Relaxed crystal structures

PbV2O6 (C2/m), relaxed in r2SCAN+U:
{"group": "C2/m", "cell": {"a": 9.319, "b": 3.627, "c": 7.374, "beta": 109.41}, "sites": [["Pb", "2a", 0, 0, 0], ["V", "4i", 0.3185, 0.5, 0.3739], ["O", "4i", 0.1872, 0.5, 0.1529], ["O", "4i", 0.4811, 0.5, 0.3243], ["O", "4i", 0.1961, 0.5, 0.5622]]}

KVTeO6 (P3), relaxed in r2SCAN+U:
{"group": "P3", "cell": {"a": 5.111, "c": 5.94}, "sites": [["K", "1a", 0, 0, 0], ["Te", "1b", "1/3", "2/3", 0.4814], ["V", "1c", "2/3", "1/3", 0.5139], ["O", "3d", 0.3986, 0.0116, 0.3128], ["O", "3d", 0.6101, 0.0025, 0.6743]]}

BaBiVO6 (P3), relaxed in r2SCAN+U:
{"group": "P3", "cell": {"a": 5.361, "c": 5.667}, "sites": [["Ba", "1a", 0, 0, 0], ["Bi", "1b", "1/3", "2/3", 0.4738], ["V", "1c", "2/3", "1/3", 0.5251], ["O", "3d", 0.4074, 0.0358, 0.2995], ["O", "3d", 0.6132, 0.023, 0.6941]]}

NaVTeO6 (P3), relaxed in r2SCAN+U:
{"group": "P3", "cell": {"a": 5.079, "c": 5.101}, "sites": [["Na", "1a", 0, 0, 0], ["Te", "1b", "1/3", "2/3", 0.4686], ["V", "1c", "2/3", "1/3", 0.5207], ["O", "3d", 0.3885, 0.0129, 0.281], ["O", "3d", 0.6183, 0.0009, 0.6961]]}

NaVTeO6 (R3), relaxed in r2SCAN+U:
{"group": "R3", "cell": {"a": 5.216, "c": 12.92}, "sites": [["Te", "3a", 0, 0, 0], ["V", "3a", 0, 0, 0.4981], ["Na", "3a", 0, 0, 0.2475], ["O", "9b", 0.5692, -0.0055, 0.2532], ["O", "9b", 0.4333, 0.0026, 0.7552]]}

CsVTeO6 (P3), relaxed in r2SCAN+U:
{"group": "P3", "cell": {"a": 5.129, "c": 6.76}, "sites": [["Cs", "1a", 0, 0, 0], ["Te", "1b", "1/3", "2/3", 0.4854], ["V", "1c", "2/3", "1/3", 0.5102], ["O", "3d", 0.4028, 0.011, 0.3347], ["O", "3d", 0.606, 0.0032, 0.6544]]}

RbVTeO6 (P3), relaxed in r2SCAN+U:
{"group": "P3", "cell": {"a": 5.12, "c": 6.317}, "sites": [["Rb", "1a", 0, 0, 0], ["Te", "1b", "1/3", "2/3", 0.484], ["V", "1c", "2/3", "1/3", 0.5118], ["O", "3d", 0.401, 0.0112, 0.3237], ["O", "3d", 0.6078, 0.003, 0.6649]]}

KVTeO6 (P3), relaxed in r2SCAN:
{"group": "P3", "cell": {"a": 5.11, "c": 5.939}, "sites": [["K", "1a", 0, 0, 0], ["Te", "1b", "1/3", "2/3", 0.4786], ["V", "1c", "2/3", "1/3", 0.5161], ["O", "3d", 0.3991, 0.0124, 0.3119], ["O", "3d", 0.6099, 0.002, 0.6734]]}

KVTeO6 (P21/m), relaxed in r2SCAN+U:
{"group": "P2_1/m", "cell": {"a": 8.734, "b": 5.906, "c": 5.465, "beta": 90.36}, "sites": [["Te", "2a", 0, 0, 0], ["V", "2e", 0.3373, 0.25, 0.0279], ["K", "2e", 0.3272, 0.75, 0.531], ["O", "2e", 1.0212, 0.25, 0.2338], ["O", "2e", 0.961, 0.25, 0.7707], ["O", "4f", 0.2126, 0.0123, -0.0696], ["O", "2e", 0.3735, 0.25, 0.3208], ["O", "2e", 0.495, 0.25, 0.8745]]}

NaVTeO6 (Ima2), relaxed in r2SCAN+U:
{"group": "Ima2", "cell": {"a": 7.022, "b": 7.899, "c": 9.394}, "sites": [["Te", "4a", 0, 0, 0], ["V", "4b", 0.25, 0.2003, 0.2794], ["Na", "4b", 0.25, 0.7558, 0.2588], ["O", "4b", 0.25, 0.8948, 0.0002], ["O", "4b", 0.25, 0.4686, -0.1292], ["O", "8c", 0.0626, 0.162, 0.1421], ["O", "8c", 0.0632, 0.1565, 0.8545]]}

NaVTeO6 (P-421m), relaxed in r2SCAN+U:
{"group": "P-42_1m", "cell": {"a": 4.627, "c": 9.831}, "sites": [["Te", "2c", 0, 0.5, 0.0851], ["V", "2c", 0, 0.5, 0.7435], ["Na", "2c", 0, 0.5, 0.4298], ["O", "4e", 0.1947, 0.6947, 0.9298], ["O", "4e", 0.2041, 0.7041, 0.2153], ["O", "4e", 0.1889, 0.6889, 0.6372]]}
